Relaxed structures from a DFT study of a kink in the step along [001] on the (110) surface of W (Im-3m); unreconstructed, from the vicinal (10 5 -1) surface with kinks 7.9 Å apart and terraces 6.7 Å wide

They can include metastable forms, forms that only their symmetry keeps from distorting, and reference structures, such as a clean host or a free molecule. Many lattices were held, and may come from another functional.

A slab (42 W atoms), relaxed in PBEsol:
42
Lattice="8.2008 0 0 1.8224 6.8188 0 0 0 23.5" pbc="T T F"
W 2.11 3.874 6.202
W 7.305 4.742 6.451
W 4.206 5.415 6.668
W 9.395 6.22 6.903
W 4.544 0.193 7.16
W 1.536 1.004 7.402
W 6.675 1.831 7.708
W 3.648 2.673 7.922
W 8.812 3.484 8.215
W 5.772 4.292 8.505
W 2.736 5.123 8.82
W 7.907 5.939 9.109
W 4.868 6.743 9.357
W 8.204 0.751 9.625
W 5.173 1.559 9.911
W 2.14 2.364 10.192
W 7.296 3.18 10.508
W 4.262 3.984 10.77
W 9.418 4.798 11.058
W 6.377 5.608 11.333
W 3.341 6.415 11.611
W 6.682 0.404 11.889
W 3.646 1.211 12.167
W 0.605 2.021 12.442
W 5.761 2.835 12.73
W 2.727 3.639 12.992
W 7.883 4.455 13.308
W 4.85 5.259 13.589
W 1.819 6.068 13.875
W 5.155 0.075 14.143
W 2.116 0.88 14.391
W 7.288 1.696 14.68
W 4.252 2.527 14.995
W 1.211 3.335 15.285
W 6.376 4.146 15.578
W 3.348 4.988 15.792
W 8.487 5.815 16.098
W 5.479 6.626 16.34
W 0.628 0.599 16.597
W 5.817 1.404 16.832
W 2.719 2.077 17.049
W 7.913 2.945 17.298

A slab (13 W atoms), relaxed in PBEsol:
13
Lattice="3.1565 0 0 0 7.0581 0 0 0 20.5" pbc="T T F"
W 0 1.482 6.211
W 1.578 3.476 6.788
W 0 5.61 7.426
W 1.578 0.692 8.119
W 0 2.829 8.869
W 1.578 4.951 9.519
W 0 0 10.25
W 1.578 2.107 10.981
W 0 4.229 11.631
W 1.578 6.366 12.381
W 0 1.448 13.074
W 1.578 3.582 13.712
W 0 5.576 14.289

A slab (32 W atoms), relaxed in PBEsol:
32
Lattice="8.2008 0 0 1.8224 6.8188 0 0 0 20.7" pbc="T T F"
W 1.492 1.113 6.202
W 6.691 1.976 6.455
W 3.587 2.641 6.675
W 8.777 3.453 6.91
W 5.752 4.245 7.163
W 2.743 5.063 7.404
W 7.881 5.897 7.714
W 4.861 6.732 7.926
W 8.201 0.725 8.229
W 5.159 1.527 8.516
W 2.127 2.354 8.828
W 7.301 3.17 9.116
W 4.262 3.977 9.363
W 9.419 4.805 9.625
W 6.378 5.612 9.914
W 3.349 6.412 10.179
W 6.674 0.407 10.521
W 3.646 1.207 10.786
W 0.605 2.014 11.075
W 5.761 2.842 11.337
W 2.723 3.649 11.584
W 7.896 4.465 11.872
W 4.864 5.291 12.184
W 1.823 6.094 12.471
W 5.163 0.087 12.774
W 2.143 0.922 12.986
W 7.28 1.755 13.296
W 4.271 2.574 13.537
W 1.246 3.366 13.79
W 6.436 4.178 14.025
W 3.332 4.843 14.245
W 8.532 5.706 14.498
